Relaxed surfaces of CuNiVO4 (P-1)

Miller indices refer to the conventional cell with roughly a = 5.0 Å, b = 5.0 Å, c = 9.2 Å, alpha = 103.6°, beta = 90.0°, gamma = 120.0°. A slab's termination, or an adsorbate's site, needn't be the most stable one. Unless it was free, the lattice is the bulk crystal's, which may come from another functional.

A (01-1) slab with H2O added as an adsorbate (8 Cu, 2 H, 8 Ni, 33 O and 8 V atoms), relaxed in r2SCAN+U with the first 22 atoms held:
59
Lattice="-2.5178 9.3193 0 -10.0319 0 0 0 0 21.9035" pbc="T T F"
O -11.05 7.558 6.065
O -6.035 7.558 6.066
Ni -7.535 8.798 6.347
Ni -2.518 8.797 6.345
O -6.528 0.742 6.474
O -1.511 0.741 6.474
O -10.042 5.09 7.08
O -5.03 5.09 7.084
V -10.15 6.857 7.299
V -5.135 6.857 7.299
O -8.537 7.485 7.361
O -3.521 7.484 7.36
O -9.037 0.412 7.725
O -4.021 0.414 7.726
Cu -8.785 3.95 7.727
Cu -6.276 3.938 7.711
Cu -1.258 3.939 7.704
Cu -3.769 3.952 7.727
V -7.423 1.024 7.868
V -2.406 1.024 7.868
O -7.529 2.76 8.273
O -2.51 2.761 8.268
O -10.927 7.203 8.781
O -5.869 7.254 8.8
Ni -7.509 8.383 9.049
Ni -2.535 8.365 9.001
O -6.637 0.19 9.127
O -1.667 0.211 9.179
O -8.349 6.975 10.217
O -3.344 6.991 10.265
Ni -10.045 8.103 10.334
Ni -5.015 8.149 10.437
O -11.671 9.282 10.55
O -6.733 9.192 10.895
O -2.536 4.421 11.099
O -7.453 4.444 11.181
V -7.545 6.198 11.521
V -2.533 6.164 11.53
Cu -1.25 3.264 11.601
Cu -3.763 3.212 11.702
Cu -8.752 3.291 11.671
O -10.978 6.804 11.713
O -5.924 6.785 11.719
O -9.168 9.185 11.746
Cu -6.24 3.231 11.763
V -9.899 0.375 12.035
O -3.972 9.015 11.995
O -10.022 2.147 12.243
V -5.1 0.294 12.308
O -5.004 2.046 12.38
O -8.419 6.556 12.89
O -3.384 6.388 12.966
Ni -4.812 7.653 13.078
Ni -9.925 7.922 13.085
O -11.55 9.047 13.295
O -6.162 8.987 13.507
O -8.617 9.076 14.065
H -3.728 0.039 14.389
H -8.072 8.524 14.633

A (01-1) slab with H2O added as an adsorbate (8 Cu, 2 H, 8 Ni, 33 O and 8 V atoms, net moment 2 μB), relaxed in r2SCAN+U with the first 22 atoms held:
59
Lattice="-2.5178 9.3193 0 -10.0319 0 0 0 0 21.9035" pbc="T T F"
O -11.05 7.558 6.065
O -6.035 7.558 6.066
Ni -7.535 8.798 6.347
Ni -2.518 8.797 6.345
O -6.528 0.742 6.474
O -1.511 0.741 6.474
O -10.042 5.09 7.08
O -5.03 5.09 7.084
V -10.15 6.857 7.299
V -5.135 6.857 7.299
O -8.537 7.485 7.361
O -3.521 7.484 7.36
O -9.037 0.412 7.725
O -4.021 0.414 7.726
Cu -8.785 3.95 7.727
Cu -6.276 3.938 7.711
Cu -1.258 3.939 7.704
Cu -3.769 3.952 7.727
V -7.423 1.024 7.868
V -2.406 1.024 7.868
O -7.529 2.76 8.273
O -2.51 2.761 8.268
O -10.901 7.235 8.794
O -5.883 7.232 8.79
Ni -7.531 8.375 9.001
Ni -2.523 8.358 9.005
O -6.66 0.204 9.155
O -1.64 0.201 9.161
O -8.416 6.984 10.199
O -3.377 6.972 10.259
Ni -5.017 8.132 10.398
Ni -10.039 8.164 10.421
O -11.718 9.272 10.625
O -6.631 9.291 10.581
O -7.552 4.421 11.099
O -2.452 4.452 11.213
V -7.695 6.157 11.504
V -2.632 6.186 11.587
Cu -8.766 3.215 11.702
Cu -6.257 3.275 11.657
Cu -3.73 3.287 11.728
O -11.043 6.826 11.733
O -6.085 6.773 11.684
Cu -1.218 3.231 11.758
O -9.003 9.177 11.888
V -4.913 0.38 12.042
V -9.924 0.293 12.129
O -4.045 9.027 12.078
O -4.994 2.15 12.323
O -9.995 2.059 12.374
O -8.674 6.407 12.853
O -3.577 6.463 12.942
Ni -5.116 7.729 13.062
Ni -10.158 7.55 13.16
O -11.522 8.851 13.333
O -6.693 8.883 13.382
H -8.24 8.421 14.287
O -9.164 8.289 14.622
H -9.522 9.171 14.786

A (01-1) slab with H2O added as an adsorbate (8 Cu, 2 H, 8 Ni, 33 O and 8 V atoms), relaxed in r2SCAN+U with the first 22 atoms held:
59
Lattice="-2.5178 9.3193 0 -10.0319 0 0 0 0 21.9035" pbc="T T F"
O -11.05 7.558 6.065
O -6.035 7.558 6.066
Ni -7.535 8.798 6.347
Ni -2.518 8.797 6.345
O -6.528 0.742 6.474
O -1.511 0.741 6.474
O -10.042 5.09 7.08
O -5.03 5.09 7.084
V -10.15 6.857 7.299
V -5.135 6.857 7.299
O -8.537 7.485 7.361
O -3.521 7.484 7.36
O -9.037 0.412 7.725
O -4.021 0.414 7.726
Cu -8.785 3.95 7.727
Cu -6.276 3.938 7.711
Cu -1.258 3.939 7.704
Cu -3.769 3.952 7.727
V -7.423 1.024 7.868
V -2.406 1.024 7.868
O -7.529 2.76 8.273
O -2.51 2.761 8.268
O -10.907 7.23 8.787
O -5.886 7.238 8.787
Ni -7.543 8.366 8.999
Ni -2.521 8.369 9.009
O -6.666 0.204 9.166
O -1.645 0.21 9.167
O -8.405 6.983 10.208
O -3.369 6.996 10.256
Ni -10.051 8.13 10.406
Ni -5.015 8.142 10.394
O -11.7 9.269 10.62
O -6.672 9.272 10.614
O -7.504 4.404 11.026
O -2.531 4.453 11.181
V -7.616 6.136 11.472
Cu -8.773 3.25 11.612
Cu -6.266 3.217 11.618
V -2.617 6.195 11.571
O -6.011 6.776 11.648
Cu -3.774 3.252 11.719
Cu -1.256 3.267 11.677
O -11.042 6.807 11.732
O -9.05 9.026 12.001
V -4.934 0.318 12.082
V -9.946 0.351 12.099
O -4.06 9.051 12.057
O -10.022 2.126 12.286
O -5.026 2.081 12.316
O -8.499 6.375 12.862
O -3.527 6.485 12.956
Ni -5.058 7.717 13.052
Ni -10.01 7.716 13.151
O -11.566 9.01 13.342
O -6.629 8.895 13.386
H -8.1 8.465 14.505
O -9.023 8.336 14.821
H -9.342 9.206 15.085

A (01-1) slab with NH3 added as an adsorbate (8 Cu, 3 H, 1 N, 8 Ni, 32 O and 8 V atoms), relaxed in r2SCAN+U with the first 22 atoms held:
60
Lattice="-2.5178 9.3193 0 -10.0319 0 0 0 0 21.9035" pbc="T T F"
O -11.05 7.558 6.065
O -6.035 7.558 6.066
Ni -7.535 8.798 6.347
Ni -2.518 8.797 6.345
O -6.528 0.742 6.474
O -1.511 0.741 6.474
O -10.042 5.09 7.08
O -5.03 5.09 7.084
V -10.15 6.857 7.299
V -5.135 6.857 7.299
O -8.537 7.485 7.361
O -3.521 7.484 7.36
O -9.037 0.412 7.725
O -4.021 0.414 7.726
Cu -8.785 3.95 7.727
Cu -6.276 3.938 7.711
Cu -1.258 3.939 7.704
Cu -3.769 3.952 7.727
V -7.423 1.024 7.868
V -2.406 1.024 7.868
O -7.529 2.76 8.273
O -2.51 2.761 8.268
O -10.903 7.23 8.788
O -5.889 7.237 8.785
Ni -7.542 8.37 8.998
Ni -2.519 8.366 9.005
O -6.665 0.208 9.169
O -1.643 0.209 9.164
O -8.403 6.99 10.204
O -3.371 6.993 10.251
Ni -10.043 8.131 10.411
Ni -5.019 8.144 10.386
O -11.687 9.267 10.604
O -6.676 9.273 10.61
O -7.477 4.405 10.929
O -2.538 4.45 11.184
V -7.608 6.118 11.447
Cu -8.757 3.26 11.527
Cu -6.263 3.212 11.564
V -2.615 6.193 11.564
O -6.009 6.775 11.644
Cu -3.777 3.243 11.716
Cu -1.245 3.276 11.657
O -11.039 6.8 11.719
O -9.033 8.995 12.034
O -4.055 9.063 12.027
V -4.923 0.315 12.089
V -9.943 0.366 12.073
O -9.994 2.147 12.248
O -5.041 2.082 12.304
O -8.501 6.3 12.839
O -3.514 6.49 12.958
Ni -5.038 7.727 13.031
Ni -10.022 7.683 13.158
O -11.583 9.014 13.318
O -6.572 8.926 13.371
H -8.17 8.441 14.65
N -9.136 8.211 14.898
H -9.565 9.03 15.315
H -9.102 7.475 15.592

A (01-1) slab with NH3 added as an adsorbate (8 Cu, 3 H, 1 N, 8 Ni, 32 O and 8 V atoms), relaxed in r2SCAN+U with the first 22 atoms held:
60
Lattice="-2.5178 9.3193 0 -10.0319 0 0 0 0 21.9035" pbc="T T F"
O -11.05 7.558 6.065
O -6.035 7.558 6.066
Ni -7.535 8.798 6.347
Ni -2.518 8.797 6.345
O -6.528 0.742 6.474
O -1.511 0.741 6.474
O -10.042 5.09 7.08
O -5.03 5.09 7.084
V -10.15 6.857 7.299
V -5.135 6.857 7.299
O -8.537 7.485 7.361
O -3.521 7.484 7.36
O -9.037 0.412 7.725
O -4.021 0.414 7.726
Cu -8.785 3.95 7.727
Cu -6.276 3.938 7.711
Cu -1.258 3.939 7.704
Cu -3.769 3.952 7.727
V -7.423 1.024 7.868
V -2.406 1.024 7.868
O -7.529 2.76 8.273
O -2.51 2.761 8.268
O -10.899 7.234 8.791
O -5.889 7.226 8.791
Ni -7.546 8.343 9.01
Ni -2.516 8.377 9.004
O -6.651 0.203 9.157
O -1.645 0.207 9.163
O -8.414 6.978 10.291
O -3.382 7.016 10.251
Ni -5.026 8.148 10.392
Ni -10.038 8.171 10.397
O -11.677 9.313 10.577
O -6.667 9.273 10.583
O -2.433 4.527 11.154
O -7.726 4.445 11.441
Cu -3.716 3.338 11.607
Cu -1.155 3.337 11.621
V -7.694 6.208 11.647
V -2.615 6.247 11.573
Cu -6.295 3.334 11.671
O -6.059 6.789 11.727
O -11.054 6.9 11.739
V -9.929 0.425 12.045
V -4.893 0.409 12.049
O -9.037 9.141 12.015
O -4.023 9.083 12.02
O -9.978 2.149 12.175
O -4.976 2.183 12.172
Cu -8.426 3.416 12.861
O -3.533 6.516 12.96
O -8.567 6.622 13.035
Ni -5.044 7.791 13.04
Ni -10.058 7.889 13.08
O -6.524 9.065 13.32
O -11.513 9.173 13.371
H -8.632 1.524 14.36
N -8.514 2.522 14.583
H -9.326 2.812 15.116
H -7.7 2.625 15.176

A (01-1) slab with NH3 added as an adsorbate (8 Cu, 3 H, 1 N, 8 Ni, 32 O and 8 V atoms, net moment 2 μB), relaxed in r2SCAN+U with the first 22 atoms held:
60
Lattice="-2.5178 9.3193 0 -10.0319 0 0 0 0 21.9035" pbc="T T F"
O -11.05 7.558 6.065
O -6.035 7.558 6.066
Ni -7.535 8.798 6.347
Ni -2.518 8.797 6.345
O -6.528 0.742 6.474
O -1.511 0.741 6.474
O -10.042 5.09 7.08
O -5.03 5.09 7.084
V -10.15 6.857 7.299
V -5.135 6.857 7.299
O -8.537 7.485 7.361
O -3.521 7.484 7.36
O -9.037 0.412 7.725
O -4.021 0.414 7.726
Cu -8.785 3.95 7.727
Cu -6.276 3.938 7.711
Cu -1.258 3.939 7.704
Cu -3.769 3.952 7.727
V -7.423 1.024 7.868
V -2.406 1.024 7.868
O -7.529 2.76 8.273
O -2.51 2.761 8.268
O -10.899 7.238 8.793
O -5.888 7.229 8.789
Ni -7.536 8.373 9.003
Ni -2.521 8.359 9.003
O -6.661 0.207 9.159
O -1.64 0.2 9.16
O -8.418 6.98 10.208
O -3.383 6.967 10.247
Ni -5.022 8.13 10.39
Ni -10.036 8.165 10.428
O -11.711 9.277 10.621
O -6.636 9.286 10.58
O -7.555 4.42 11.09
O -2.456 4.442 11.204
V -7.707 6.151 11.514
V -2.628 6.18 11.569
Cu -8.769 3.214 11.695
Cu -6.263 3.27 11.65
Cu -3.735 3.279 11.721
O -11.047 6.824 11.704
O -6.097 6.766 11.693
Cu -1.22 3.226 11.755
O -8.99 9.146 11.922
V -9.928 0.293 12.119
V -4.902 0.372 12.052
O -4.045 9.029 12.051
O -5.002 2.146 12.32
O -9.995 2.059 12.38
O -8.692 6.379 12.869
O -3.565 6.459 12.935
Ni -5.095 7.728 13.044
Ni -10.184 7.527 13.177
O -11.557 8.83 13.331
O -6.631 8.909 13.373
H -8.296 8.423 14.399
N -9.259 8.224 14.696
H -9.702 9.081 15.009
H -9.232 7.564 15.464

A (01-1) slab with NH3 added as an adsorbate (8 Cu, 3 H, 1 N, 8 Ni, 32 O and 8 V atoms), relaxed in r2SCAN+U with the first 22 atoms held:
60
Lattice="-2.5178 9.3193 0 -10.0319 0 0 0 0 21.9035" pbc="T T F"
O -11.05 7.558 6.065
O -6.035 7.558 6.066
Ni -7.535 8.798 6.347
Ni -2.518 8.797 6.345
O -6.528 0.742 6.474
O -1.511 0.741 6.474
O -10.042 5.09 7.08
O -5.03 5.09 7.084
V -10.15 6.857 7.299
V -5.135 6.857 7.299
O -8.537 7.485 7.361
O -3.521 7.484 7.36
O -9.037 0.412 7.725
O -4.021 0.414 7.726
Cu -8.785 3.95 7.727
Cu -6.276 3.938 7.711
Cu -1.258 3.939 7.704
Cu -3.769 3.952 7.727
V -7.423 1.024 7.868
V -2.406 1.024 7.868
O -7.529 2.76 8.273
O -2.51 2.761 8.268
O -10.904 7.232 8.788
O -5.889 7.236 8.786
Ni -7.546 8.364 9
Ni -2.518 8.37 9.007
O -6.667 0.207 9.169
O -1.644 0.21 9.166
O -8.407 6.982 10.214
O -3.37 6.996 10.252
Ni -10.046 8.132 10.416
Ni -5.021 8.142 10.388
O -11.693 9.272 10.614
O -6.68 9.266 10.614
O -7.497 4.399 11.001
O -2.537 4.454 11.173
V -7.616 6.125 11.47
Cu -6.266 3.21 11.604
Cu -8.772 3.251 11.589
V -2.617 6.195 11.564
O -6.012 6.77 11.649
Cu -3.777 3.249 11.714
Cu -1.258 3.274 11.667
O -11.041 6.805 11.726
O -9.041 9.007 12.039
O -4.064 9.055 12.033
V -4.927 0.313 12.092
V -9.954 0.359 12.084
O -10.022 2.136 12.278
O -5.029 2.08 12.314
O -8.501 6.332 12.864
O -3.52 6.485 12.956
Ni -5.046 7.72 13.037
Ni -10.028 7.695 13.171
O -11.598 9.009 13.334
O -6.586 8.915 13.376
H -8.182 8.475 14.646
N -9.147 8.26 14.91
H -9.577 9.096 15.287
H -9.121 7.558 15.639

A (01-1) slab (8 Cu, 8 Ni, 32 O and 8 V atoms), relaxed in r2SCAN+U with the first 22 atoms held:
56
Lattice="-2.5178 9.3193 0 -10.0319 0 0 0 0 21.9035" pbc="T T F"
O -11.05 7.558 6.065
O -6.035 7.558 6.066
Ni -7.535 8.798 6.347
Ni -2.518 8.797 6.345
O -6.528 0.742 6.474
O -1.511 0.741 6.474
O -10.042 5.09 7.08
O -5.03 5.09 7.084
V -10.15 6.857 7.299
V -5.135 6.857 7.299
O -8.537 7.485 7.361
O -3.521 7.484 7.36
O -9.037 0.412 7.725
O -4.021 0.414 7.726
Cu -8.785 3.95 7.727
Cu -6.276 3.938 7.711
Cu -1.258 3.939 7.704
Cu -3.769 3.952 7.727
V -7.423 1.024 7.868
V -2.406 1.024 7.868
O -7.529 2.76 8.273
O -2.51 2.761 8.268
O -10.907 7.233 8.786
O -5.89 7.236 8.786
Ni -7.54 8.367 9.007
Ni -2.525 8.366 9.006
O -6.662 0.207 9.167
O -1.646 0.208 9.167
O -8.401 6.979 10.232
O -3.386 6.979 10.234
Ni -10.041 8.138 10.393
Ni -5.024 8.14 10.394
O -11.691 9.268 10.614
O -6.675 9.271 10.615
O -7.535 4.426 11.129
O -2.522 4.426 11.136
V -7.64 6.163 11.531
V -2.626 6.163 11.534
Cu -8.788 3.247 11.687
Cu -6.278 3.234 11.672
Cu -3.773 3.246 11.698
Cu -1.263 3.234 11.671
O -11.042 6.772 11.674
O -6.026 6.773 11.673
O -9.045 9.02 12.039
O -4.029 9.021 12.039
V -9.928 0.328 12.101
V -4.913 0.327 12.103
O -10.034 2.095 12.314
O -5.022 2.094 12.32
O -8.535 6.445 12.925
O -3.519 6.447 12.928
Ni -10.046 7.707 13.054
Ni -5.031 7.708 13.054
O -11.546 8.948 13.334
O -6.531 8.946 13.336
